Relaxed point defects in Na2GeSe3 (P21/c)

Each is one defect in a periodic cell, named by the atoms that it adds and removes. Nearby atoms may have rearranged, and its site needn't be the most stable one. Unless it was free, the lattice is the bulk crystal's, which may come from another functional.

Na in place of one Se atom (Ge12Na25Se35, charge -1), relaxed in r2SCAN+rVV10:
72
Lattice="-9.4874 0 5.532 2.1671 0 11.0447 0 15.9633 0" pbc="T T T"
Na -2.9 0.422 1.913
Se -2.984 7.025 1.88
Se -1.922 13.757 2.5
Na -1.369 10.808 2.712
Na -0.826 5.294 2.946
Se -0.507 2.311 3.127
Ge -5.363 2.729 3.646
Se 0.639 8.825 3.645
Na 0.428 15.467 3.69
Se -5.325 12.934 4.122
Se -5.151 4.949 4.517
Na -4.07 7.653 4.54
Se -4.21 0.988 4.648
Se -2.935 10.172 5.209
Ge -5.305 10.578 5.357
Na -2.739 13.207 5.466
Na -2.032 2.637 5.709
Na -8.853 2.318 5.821
Se -1.772 5.647 5.841
Se -8.795 5.617 5.891
Ge -6.564 5.311 6.434
Ge 0.445 5.278 6.401
Na -7.813 8.481 6.414
Na -0.984 8.415 6.488
Se 0.336 11.031 6.477
Se -0.62 14.989 6.47
Se -7.904 15.313 6.462
Ge -6.676 13.16 6.847
Se 0.639 3.042 7.252
Se -6.293 3.109 7.344
Na -5.365 0.343 7.372
Se -5.357 7.068 7.371
Ge 0.515 13.205 7.43
Se -4.492 13.656 7.896
Na -3.753 10.824 8.173
Na -3.29 5.284 8.456
Se -2.989 2.279 8.605
Se -8.107 12.718 8.947
Na -2.264 15.434 9.132
Ge -7.776 2.697 9.208
Ge -0.776 2.679 9.167
Se -1.848 8.916 9.318
Se -0.923 12.846 9.35
Se -7.613 4.946 10.039
Se -0.622 4.943 9.956
Ge -7.742 10.688 10.047
Na -6.343 7.572 10.089
Se -6.599 0.97 10.222
Se 0.406 0.977 10.215
Na 0.65 7.515 10.277
Ge -0.684 10.664 10.321
Se 1.587 10.235 10.683
Se -5.514 10.335 10.679
Na -5.443 13.382 10.668
Na 1.381 14.078 10.872
Na -4.455 2.652 11.262
Se -4.227 5.677 11.371
Ge -1.993 5.313 11.899
Se -3.201 14.896 11.961
Na -3.368 8.474 12.081
Se -1.947 10.969 12.33
Se -1.776 3.093 12.774
Na -7.629 0.43 12.967
Se -7.883 6.987 13.011
Ge -1.993 13.26 13.111
Na -6.846 9.751 13.301
Se -6.749 13.663 13.473
Se -5.417 2.374 14.12
Na -5.647 5.414 14.066
Se -4.424 9.091 14.825
Na -4.52 15.513 14.795
Na -5.687 11.806 15.368

Na in place of one Se atom (Ge12Na25Se35, charge -3), loosely relaxed in r2SCAN+rVV10:
72
Lattice="-9.4874 0 5.532 2.1671 0 11.0447 0 15.9633 0" pbc="T T T"
Na -0.144 13.314 0.147
Na -2.837 0.243 1.775
Se -2.918 6.991 1.884
Na -1.933 10.475 2.53
Se -2.054 13.533 2.633
Na -0.805 5.235 2.867
Se -0.486 2.263 3.101
Ge -5.302 2.664 3.605
Na 0.438 15.448 3.693
Se 0.459 9.063 3.815
Se -5.684 12.656 3.97
Se -5.135 4.883 4.495
Se -4.142 0.927 4.609
Na -3.999 7.519 4.558
Ge -5.586 10.344 5.141
Se -3.167 10.132 5.234
Na -2.758 13.075 5.414
Na -8.843 2.256 5.738
Na -1.978 2.59 5.722
Se -8.865 5.385 5.736
Se -1.757 5.626 5.741
Na -8.008 8.103 5.717
Ge 0.465 5.346 6.347
Ge -6.627 5.214 6.361
Se -0.677 15.035 6.378
Na -1.067 8.493 6.51
Se -7.719 15.368 6.465
Ge -6.475 13.256 6.784
Se 0.28 11.121 6.972
Se 0.686 3.124 7.221
Se -6.314 3.035 7.281
Se -5.594 7.063 7.312
Na -7.837 10.673 7.274
Na -5.177 0.386 7.405
Ge 0.564 13.481 7.619
Se -4.301 13.662 7.842
Na -3.813 10.67 8.213
Na -3.089 5.885 8.499
Se -2.964 2.415 8.565
Na -2.166 15.509 9.05
Ge -0.742 2.776 9.134
Se -8.02 12.821 9.092
Ge -7.756 2.691 9.175
Se -2.171 8.568 9.193
Ge -0.595 10.852 9.787
Se -0.357 13.509 9.768
Se -7.609 4.968 9.955
Se -0.542 5.004 9.97
Se 0.396 1.029 10.115
Na 0.405 7.742 10.117
Se -6.568 1 10.227
Na -6.5 7.71 10.151
Ge -7.937 10.87 10.428
Na -5.353 13.381 10.594
Se -5.663 10.396 10.795
Se 1.714 10.267 10.858
Na -4.36 2.637 11.212
Se -4.198 5.609 11.366
Se -2.181 11.097 11.779
Ge -1.956 5.298 11.889
Na -3.252 8.447 11.868
Se -3.199 14.954 12.027
Se -1.687 3.065 12.758
Na -7.658 0.495 12.913
Se -7.88 7.075 12.907
Ge -2.12 13.11 13.037
Se -6.623 13.817 13.227
Na -6.173 10.853 13.768
Na -5.601 5.463 13.969
Se -5.349 2.333 14.058
Se -4.275 8.73 14.524
Na -4.532 15.442 14.714

Na in place of one Se atom (Ge12Na25Se35, charge +2, atomic moments summing to 0.6 μB), relaxed in r2SCAN+rVV10:
72
Lattice="-9.4874 0 5.532 2.1671 0 11.0447 0 15.9633 0" pbc="T T T"
Na -2.836 0.425 1.822
Se -2.975 7.091 1.92
Se -1.936 13.592 2.483
Na -1.562 10.519 2.634
Na -0.847 5.26 2.819
Se -0.615 2.261 3.004
Ge -5.322 2.662 3.517
Se 0.608 8.9 3.662
Na -0.111 15.425 3.759
Ge -4.915 10.658 4.004
Se -6.772 9.256 4.061
Se -4.121 0.88 4.427
Se -5.242 13.073 4.357
Se -5.042 4.788 4.571
Na -4.096 7.503 4.746
Se -3.098 10.14 5.365
Na -7.85 12.212 5.43
Na -2.507 13.066 5.482
Na -9.036 2.532 5.614
Na -2.099 2.737 5.619
Se -1.53 5.62 5.681
Se -8.709 5.568 5.86
Ge 0.63 5.088 6.326
Se 0.249 11.14 6.379
Se -7.917 15.272 6.35
Ge -6.51 5.122 6.454
Na -0.725 8.323 6.472
Na -7.786 8.295 6.6
Se -0.652 15.067 6.554
Na -4.598 0.549 7.134
Se -6.421 2.795 7.099
Se 0.585 2.863 7.203
Se -5.334 6.847 7.471
Ge 0.442 13.243 7.493
Na -3.89 10.731 8.212
Se -4.502 13.833 8.224
Ge -6.717 14.488 8.166
Na -3.01 5.436 8.45
Se -8.172 12.579 8.531
Se -3.01 2.394 8.648
Ge -7.857 2.421 8.966
Ge -0.759 2.668 9.167
Se -1.169 12.783 9.231
Se -1.874 8.874 9.289
Na -2.171 15.55 9.331
Se -6.754 0.399 9.879
Se -0.451 4.903 9.996
Ge -7.752 10.743 10.048
Se -7.245 4.409 10.145
Na -6.437 7.465 10.14
Se 0.389 0.909 10.196
Na 0.704 7.555 10.162
Ge -0.774 10.649 10.329
Se 1.508 10.308 10.729
Se -5.553 10.38 10.694
Na 1.068 13.993 10.789
Na -4.524 2.811 11.171
Na -5.193 13.204 11.153
Se -4.127 5.723 11.349
Ge -1.911 5.356 11.888
Na -3.408 8.399 12.013
Se -3.195 14.957 12.058
Se -2.159 10.949 12.52
Se -1.727 3.11 12.697
Se -7.703 6.847 12.846
Na -7.581 0.343 13.042
Ge -2.049 13.326 13.213
Na -6.767 10.427 13.492
Se -6.834 13.553 13.747
Se -5.389 2.327 13.982
Na -5.523 5.337 14.035
Na -4.505 15.564 14.701

Na in place of one Ge atom (Ge11Na25Se36, charge -3), relaxed in r2SCAN+rVV10:
72
Lattice="-9.4874 0 5.532 2.1671 0 11.0447 0 15.9633 0" pbc="T T T"
Se -3.046 6.866 1.834
Na -2.649 0.512 1.958
Se -1.833 13.597 2.532
Na -1.601 10.634 2.642
Na -0.835 5.007 2.873
Se -0.706 2.132 3.028
Ge -5.459 2.686 3.621
Se 0.546 8.986 3.702
Na 0.586 15.704 3.688
Se -5.468 12.917 3.902
Se -5.331 5.004 4.224
Na -3.913 7.499 4.612
Se -4.286 0.98 4.664
Ge -5.345 10.66 4.698
Se -3.108 10.287 5.232
Na -2.768 13.323 5.375
Na -1.987 2.692 5.479
Se -8.778 5.625 5.814
Se -1.819 5.78 5.893
Na -8.896 2.537 6.069
Ge -6.5 5.288 6.344
Ge 0.494 5.589 6.261
Se -7.716 14.954 6.381
Na -7.953 8.327 6.462
Na -0.957 8.45 6.536
Se -0.613 15.016 6.455
Se -6.745 11.001 6.627
Se 0.263 11.078 6.589
Se 0.844 3.316 7.147
Se -5.378 7.191 7.205
Ge -6.521 13.267 7.43
Na -5.35 0.539 7.453
Se -6.061 3.353 7.488
Ge 0.516 13.288 7.489
Se -4.277 13.583 7.921
Na -4.115 10.604 8.125
Se -2.793 2.253 8.336
Na -3.549 5.114 8.301
Ge -0.609 2.698 8.976
Na -2.147 15.592 9.245
Se -1.959 8.955 9.251
Se -7.964 12.948 9.342
Se -0.92 12.918 9.408
Na -7.773 2.618 9.686
Se -0.69 4.927 9.893
Se -7.795 5.326 9.86
Se 0.51 0.969 10.04
Na -6.356 7.656 10.067
Se -6.204 0.421 10.237
Ge -7.784 10.736 10.208
Ge -0.759 10.674 10.248
Na 0.579 7.469 10.27
Se 1.47 10.271 10.787
Se -5.552 10.405 10.777
Na -5.436 13.712 10.848
Na 1.74 13.303 10.933
Na -4.575 2.563 10.986
Se -4.321 5.633 11.246
Ge -2.099 5.165 11.818
Na -3.333 8.323 11.968
Se -3.064 14.961 12.002
Se -2.114 10.996 12.199
Se -2.111 2.885 12.551
Na -7.509 0.455 12.78
Ge -1.891 13.252 13.016
Se -7.913 7.253 13.07
Na -6.61 10.484 13.615
Se -6.752 13.544 13.637
Na -5.979 5.173 13.919
Se -5.542 2.243 14.332
Se -4.346 8.956 14.691
Na -4.542 15.531 14.684

Na in place of one Ge atom (Ge11Na25Se36, charge -2, atomic moments summing to 0.6 μB), loosely relaxed in r2SCAN+rVV10:
72
Lattice="-9.4874 0 5.532 2.1671 0 11.0447 0 15.9633 0" pbc="T T T"
Na -2.663 0.401 1.788
Se -3.081 6.948 1.804
Se -1.829 13.592 2.5
Na -1.599 10.644 2.632
Na -0.972 5.104 2.84
Se -0.727 2.167 3.055
Ge -5.374 2.736 3.641
Se 0.532 9.004 3.684
Na 0.546 15.62 3.72
Se -5.461 12.911 3.869
Se -5.306 5.026 4.279
Se -4.15 1.027 4.649
Na -3.949 7.535 4.619
Ge -5.35 10.666 4.694
Se -3.114 10.299 5.233
Na -2.748 13.315 5.367
Na -1.987 2.753 5.654
Se -8.837 5.624 5.774
Na -8.904 2.582 5.923
Se -1.872 5.754 5.937
Ge 0.454 5.576 6.245
Ge -6.576 5.248 6.341
Se -7.692 14.985 6.392
Na -7.968 8.34 6.453
Na -0.947 8.453 6.505
Se -0.619 15.019 6.474
Se -6.754 11.034 6.607
Se 0.282 11.083 6.579
Se 0.786 3.294 7.146
Se -5.451 7.115 7.259
Se -6.289 3.213 7.375
Ge -6.511 13.279 7.436
Na -5.296 0.498 7.484
Ge 0.526 13.28 7.489
Se -4.265 13.599 7.928
Na -4.089 10.623 8.132
Na -3.578 5.124 8.35
Se -2.844 2.261 8.455
Ge -0.639 2.734 9.02
Se -1.936 8.953 9.225
Na -2.085 15.558 9.198
Se -7.952 12.932 9.338
Se -0.901 12.906 9.404
Na -7.73 2.662 9.831
Se -7.942 5.349 9.786
Se -0.686 4.97 9.88
Se 0.518 1.007 10.061
Na -6.424 7.63 10.11
Na 0.606 7.518 10.203
Ge -7.772 10.722 10.199
Ge -0.74 10.664 10.233
Se -6.273 0.416 10.254
Se 1.488 10.273 10.779
Se -5.542 10.385 10.779
Na 1.819 13.255 10.921
Na -5.426 13.701 10.855
Na -4.464 2.418 11.109
Se -4.337 5.559 11.277
Ge -2.089 5.213 11.811
Na -3.4 8.338 11.946
Se -3.038 14.966 11.978
Se -2.105 10.985 12.177
Se -1.892 2.98 12.659
Na -7.516 0.403 12.841
Se -7.894 7.22 13.013
Ge -1.892 13.229 12.987
Na -6.584 10.514 13.626
Se -6.74 13.548 13.63
Na -5.959 5.167 13.925
Se -5.423 2.245 14.206
Se -4.357 8.953 14.711
Na -4.474 15.543 14.692

Ge in place of one Se atom (Ge13Na24Se35, charge -2), loosely relaxed in r2SCAN+rVV10:
72
Lattice="-9.4874 0 5.532 2.1671 0 11.0447 0 15.9633 0" pbc="T T T"
Na -2.879 0.349 1.794
Se -2.896 7.014 1.824
Se -2.019 13.689 2.543
Na -1.506 10.741 2.618
Na -0.787 5.299 2.89
Se -0.572 2.333 3.059
Ge -5.365 2.667 3.582
Se -5.674 12.72 3.746
Na 0.239 15.525 3.667
Se 0.529 8.903 3.809
Se -5.123 4.874 4.475
Na -3.971 7.573 4.534
Se -4.216 0.923 4.595
Ge -5.52 10.489 4.802
Se -3.194 10.247 5.245
Na -3.002 13.244 5.352
Na -9.014 2.464 5.686
Na -2.089 2.669 5.68
Se -9.167 10.67 5.695
Se -8.812 5.516 5.78
Se -1.739 5.674 5.76
Ge 0.48 5.313 6.342
Ge -6.573 5.213 6.368
Na -7.952 8.183 6.427
Na -1.003 8.49 6.446
Se -0.791 15.005 6.394
Se -7.853 15.198 6.487
Se 0.398 11.029 6.714
Ge -6.973 10.86 6.789
Se -6.419 2.978 7.207
Se 0.619 3.061 7.169
Ge -6.745 13.238 7.284
Na -5.273 0.356 7.375
Se -5.445 6.972 7.37
Ge 0.403 13.31 7.479
Se -4.486 13.655 7.933
Na -3.876 10.734 8.235
Se -3.017 2.387 8.547
Na -3.019 5.782 8.5
Ge -7.826 2.681 9.14
Ge -0.787 2.7 9.096
Na -2.192 15.478 9.113
Se -2.055 8.729 9.164
Se -8.032 12.946 9.405
Se -0.927 12.89 9.397
Se -7.598 4.936 9.952
Se -0.516 4.917 9.97
Se 0.364 0.947 10.094
Na 0.611 7.636 10.092
Ge -0.472 10.483 10.065
Se -6.668 0.96 10.175
Na -6.394 7.644 10.153
Ge -7.781 10.719 10.235
Se -5.538 10.373 10.8
Na -5.395 13.394 10.822
Na 1.677 13.466 10.91
Na -4.474 2.658 11.168
Se -4.167 5.647 11.341
Ge -1.935 5.293 11.878
Na -3.293 8.449 11.888
Se -3.18 14.97 11.923
Se -1.973 10.965 12.043
Se -1.76 3.049 12.725
Na -7.746 0.427 12.873
Se -7.831 7.022 12.904
Ge -2.045 13.168 12.935
Se -6.843 13.772 13.485
Na -6.208 10.849 13.809
Se -5.417 2.338 14.046
Na -5.578 5.473 13.998
Se -4.301 8.696 14.6
Na -4.58 15.45 14.729

Ge in place of one Se atom (Ge13Na24Se35, charge -1, atomic moments summing to 0.5 μB), loosely relaxed in r2SCAN+rVV10:
72
Lattice="-9.4874 0 5.532 2.1671 0 11.0447 0 15.9633 0" pbc="T T T"
Na -2.884 0.359 1.805
Se -2.89 7.014 1.842
Se -2.012 13.678 2.546
Na -1.496 10.75 2.69
Na -0.772 5.286 2.892
Se -0.572 2.336 3.06
Ge -5.373 2.657 3.583
Se -5.681 12.726 3.741
Na 0.234 15.548 3.692
Se 0.585 8.921 3.759
Se -5.124 4.863 4.476
Se -4.222 0.91 4.598
Na -3.929 7.542 4.575
Ge -5.45 10.498 4.728
Se -3.178 10.285 5.302
Na -3.04 13.285 5.345
Se -9.279 10.642 5.644
Na -9.085 2.542 5.684
Na -2.114 2.708 5.665
Se -8.795 5.567 5.787
Se -1.716 5.68 5.775
Ge -6.561 5.227 6.37
Ge 0.502 5.3 6.36
Na -0.923 8.444 6.447
Se -0.813 14.974 6.407
Na -7.877 8.206 6.484
Ge -7.1 11.035 6.481
Se -7.899 15.158 6.474
Se 0.407 11 6.709
Se -6.422 2.999 7.216
Se 0.623 3.052 7.188
Na -5.29 0.381 7.36
Se -5.402 6.971 7.376
Ge -6.795 13.279 7.352
Ge 0.379 13.278 7.479
Se -4.53 13.638 7.916
Na -3.736 10.817 8.263
Se -3.014 2.375 8.549
Na -3.066 5.63 8.481
Ge -7.825 2.68 9.144
Ge -0.783 2.691 9.109
Na -2.181 15.495 9.146
Se -1.983 8.761 9.166
Se -1.005 12.834 9.36
Se -8.073 12.928 9.407
Se -7.575 4.92 9.978
Se -0.508 4.904 9.988
Se 0.359 0.926 10.106
Na 0.651 7.623 10.123
Ge -0.478 10.483 10.117
Se -6.67 0.94 10.163
Na -6.368 7.624 10.16
Ge -7.763 10.713 10.252
Se -5.5 10.406 10.726
Na -5.416 13.43 10.81
Na 1.587 13.487 10.886
Na -4.511 2.703 11.157
Se -4.155 5.667 11.346
Ge -1.927 5.291 11.89
Na -3.265 8.436 11.88
Se -3.186 14.925 11.926
Se -1.931 10.926 12.118
Se -1.786 3.041 12.719
Na -7.751 0.409 12.878
Se -7.811 7.022 12.913
Ge -2.025 13.154 12.929
Se -6.87 13.738 13.503
Na -6.196 10.835 13.725
Na -5.607 5.388 13.981
Se -5.431 2.326 14.06
Se -4.274 8.718 14.618
Na -4.594 15.484 14.748

Ge in place of one Na atom (Ge13Na23Se36, charge +3), loosely relaxed in r2SCAN+rVV10:
72
Lattice="-9.4874 0 5.532 2.1671 0 11.0447 0 15.9633 0" pbc="T T T"
Na -2.905 0.412 1.744
Se -3.034 7.098 1.794
Se -1.99 13.679 2.42
Na -1.479 10.744 2.533
Se -0.603 2.396 2.97
Na -1.019 5.334 2.965
Na 0.229 15.616 3.632
Ge -5.452 2.776 3.658
Se -5.686 12.777 3.772
Se -6.611 8.892 4.17
Se -5.47 5.154 4.282
Na -3.804 7.561 4.554
Se -4.288 1.06 4.691
Ge -5.152 10.7 4.764
Se -2.91 10.358 5.171
Na -3.008 13.447 5.227
Na -9.063 2.299 5.682
Na -2.012 2.586 5.681
Se -1.874 5.628 5.843
Se -8.692 6.603 6.148
Ge 0.386 5.309 6.35
Ge -6.594 5.485 6.332
Se -7.916 14.947 6.328
Se -0.791 14.882 6.37
Se 0.381 10.814 6.492
Na -1.069 8.33 6.613
Ge -7.311 8.608 6.69
Se -6.266 10.929 6.906
Se -6.531 3.28 7.132
Se 0.694 3.094 7.202
Ge 0.378 13.12 7.323
Na -5.308 0.54 7.366
Se -5.37 7.27 7.4
Ge -6.709 13.39 7.482
Se -4.471 13.732 7.908
Na -3.601 10.901 8.282
Na -2.975 5.235 8.521
Se -2.924 2.291 8.588
Se -8.632 8.95 8.833
Ge -0.695 2.632 9.132
Ge -7.895 2.809 9.11
Se -1.125 12.674 9.175
Na -2.082 15.483 9.186
Se -1.908 8.807 9.276
Se -8.076 12.879 9.353
Se -7.747 5.046 9.921
Se -6.683 1.05 10.007
Na 0.606 7.568 10.048
Se 0.42 0.815 10.053
Se -0.329 4.795 10.129
Ge -0.703 10.558 10.237
Ge -7.606 10.682 10.167
Na -6.304 7.537 10.322
Se 1.554 10.29 10.726
Se -5.409 10.365 10.803
Na 1.485 13.384 10.754
Na -5.395 13.382 10.892
Na -4.394 2.533 11.199
Se -4.148 5.58 11.163
Na -3.337 8.319 11.839
Ge -1.937 5.274 11.867
Se -3.217 14.921 11.95
Se -2.075 10.914 12.194
Na -7.762 0.346 12.786
Se -7.95 7.1 12.836
Se -1.763 3.128 12.884
Ge -2.02 13.192 12.929
Se -6.927 13.588 13.472
Na -5.877 5.173 13.568
Na -6.441 10.689 13.689
Se -5.476 2.323 14.087
Na -4.534 15.565 14.679

Ge in place of one Na atom (Ge13Na23Se36, charge +1), relaxed in r2SCAN+rVV10:
72
Lattice="-9.4874 0 5.532 2.1671 0 11.0447 0 15.9633 0" pbc="T T T"
Na -2.794 0.393 1.835
Se -2.976 7.04 1.809
Se -1.91 13.624 2.487
Na -1.606 10.635 2.601
Se -0.554 2.354 3.011
Na -0.891 5.334 2.963
Se 0.637 8.908 3.544
Ge -5.388 2.716 3.637
Na 0.321 15.556 3.654
Se -5.581 12.858 3.82
Se -5.226 5.003 4.411
Na -3.908 7.578 4.546
Se -4.22 0.981 4.639
Ge -5.337 10.651 4.7
Se -3.107 10.299 5.257
Na -2.866 13.31 5.36
Na -9.111 2.612 5.685
Na -2.029 2.626 5.684
Se -1.815 5.653 5.836
Se -8.796 5.904 5.905
Ge -6.575 5.331 6.345
Ge 0.427 5.293 6.377
Se -7.744 15.011 6.436
Se -0.689 14.966 6.412
Ge -7.791 8.407 6.521
Na -0.967 8.382 6.515
Se -6.743 11.033 6.621
Se 0.323 10.955 6.553
Se -6.401 3.138 7.217
Se 0.653 3.052 7.194
Se -5.539 7.2 7.347
Na -5.223 0.43 7.391
Ge 0.468 13.214 7.407
Ge -6.551 13.303 7.46
Se -4.327 13.653 8.011
Na -3.994 10.689 8.17
Na -3.168 5.324 8.478
Se -2.981 2.317 8.576
Ge -7.83 2.74 9.14
Ge -0.75 2.66 9.119
Se -1.934 8.886 9.216
Na -2.096 15.527 9.192
Se -0.957 12.839 9.311
Se -7.958 12.903 9.369
Se -0.507 4.877 9.999
Se -7.692 4.985 9.956
Se 0.417 0.916 10.112
Se -6.65 0.997 10.111
Na 0.578 7.57 10.1
Ge -0.741 10.625 10.205
Ge -7.726 10.669 10.179
Na -6.395 7.557 10.258
Se 1.492 10.24 10.762
Se -5.514 10.295 10.766
Na -5.273 13.297 10.926
Na 1.749 13.271 10.887
Na -4.469 2.634 11.214
Se -4.191 5.64 11.276
Ge -1.964 5.277 11.872
Na -3.329 8.381 11.945
Se -3.128 14.989 11.974
Se -2.13 11.003 12.135
Se -1.799 3.067 12.773
Na -7.671 0.37 12.887
Se -7.903 7.055 12.893
Ge -1.965 13.241 12.973
Se -6.804 13.597 13.526
Na -6.486 10.617 13.673
Na -5.719 5.368 13.883
Se -5.451 2.371 14.125
Na -4.549 15.555 14.722
Se -4.344 8.864 14.787

Ge in place of one Na atom (Ge13Na23Se36, charge +2, atomic moments summing to 0.7 μB), relaxed in r2SCAN+rVV10:
72
Lattice="-9.4874 0 5.532 2.1671 0 11.0447 0 15.9633 0" pbc="T T T"
Na -2.862 0.412 1.791
Se -2.996 7.077 1.792
Se -1.954 13.679 2.455
Na -1.515 10.739 2.598
Se -0.58 2.379 2.986
Na -0.965 5.331 2.962
Ge -5.421 2.76 3.638
Na 0.274 15.589 3.632
Se -5.638 12.819 3.786
Se -6.533 8.87 3.915
Se -5.369 5.098 4.326
Na -3.841 7.577 4.557
Se -4.263 1.034 4.659
Ge -5.245 10.677 4.739
Se -3.002 10.347 5.224
Na -2.966 13.405 5.297
Na -9.044 2.344 5.692
Na -2.018 2.609 5.676
Se -1.85 5.648 5.84
Se -8.79 6.243 6.039
Ge -6.594 5.429 6.328
Ge 0.404 5.308 6.355
Se -0.737 14.91 6.384
Se -7.824 14.991 6.375
Se 0.389 10.866 6.513
Na -1.029 8.368 6.581
Ge -7.663 8.513 6.568
Se -6.507 10.996 6.765
Se 0.67 3.079 7.192
Se -6.474 3.227 7.165
Se -5.506 7.287 7.338
Na -5.284 0.518 7.374
Ge 0.426 13.151 7.352
Ge -6.605 13.354 7.451
Se -4.389 13.762 7.966
Na -3.745 10.854 8.225
Na -3.092 5.292 8.496
Se -2.955 2.311 8.572
Se -8.757 8.922 8.956
Ge -0.728 2.651 9.119
Ge -7.867 2.789 9.123
Se -1.047 12.716 9.22
Na -2.094 15.499 9.176
Se -1.907 8.833 9.271
Se -8.003 12.896 9.344
Se -7.72 5.029 9.933
Se -6.668 1.035 10.049
Na 0.609 7.575 10.047
Se 0.4 0.857 10.073
Se -0.415 4.839 10.054
Ge -7.642 10.677 10.145
Ge -0.692 10.571 10.236
Na -6.325 7.562 10.255
Se -5.435 10.337 10.752
Se 1.575 10.281 10.753
Na 1.604 13.369 10.817
Na -5.353 13.362 10.891
Na -4.427 2.589 11.193
Se -4.17 5.62 11.215
Ge -1.947 5.287 11.858
Na -3.343 8.353 11.946
Se -3.172 14.948 11.951
Se -2.071 10.949 12.177
Na -7.723 0.357 12.825
Se -1.782 3.107 12.818
Se -7.925 7.09 12.842
Ge -1.99 13.215 12.947
Se -6.871 13.598 13.498
Na -5.809 5.274 13.728
Na -6.402 10.681 13.661
Se -5.465 2.35 14.094
Na -4.545 15.561 14.684
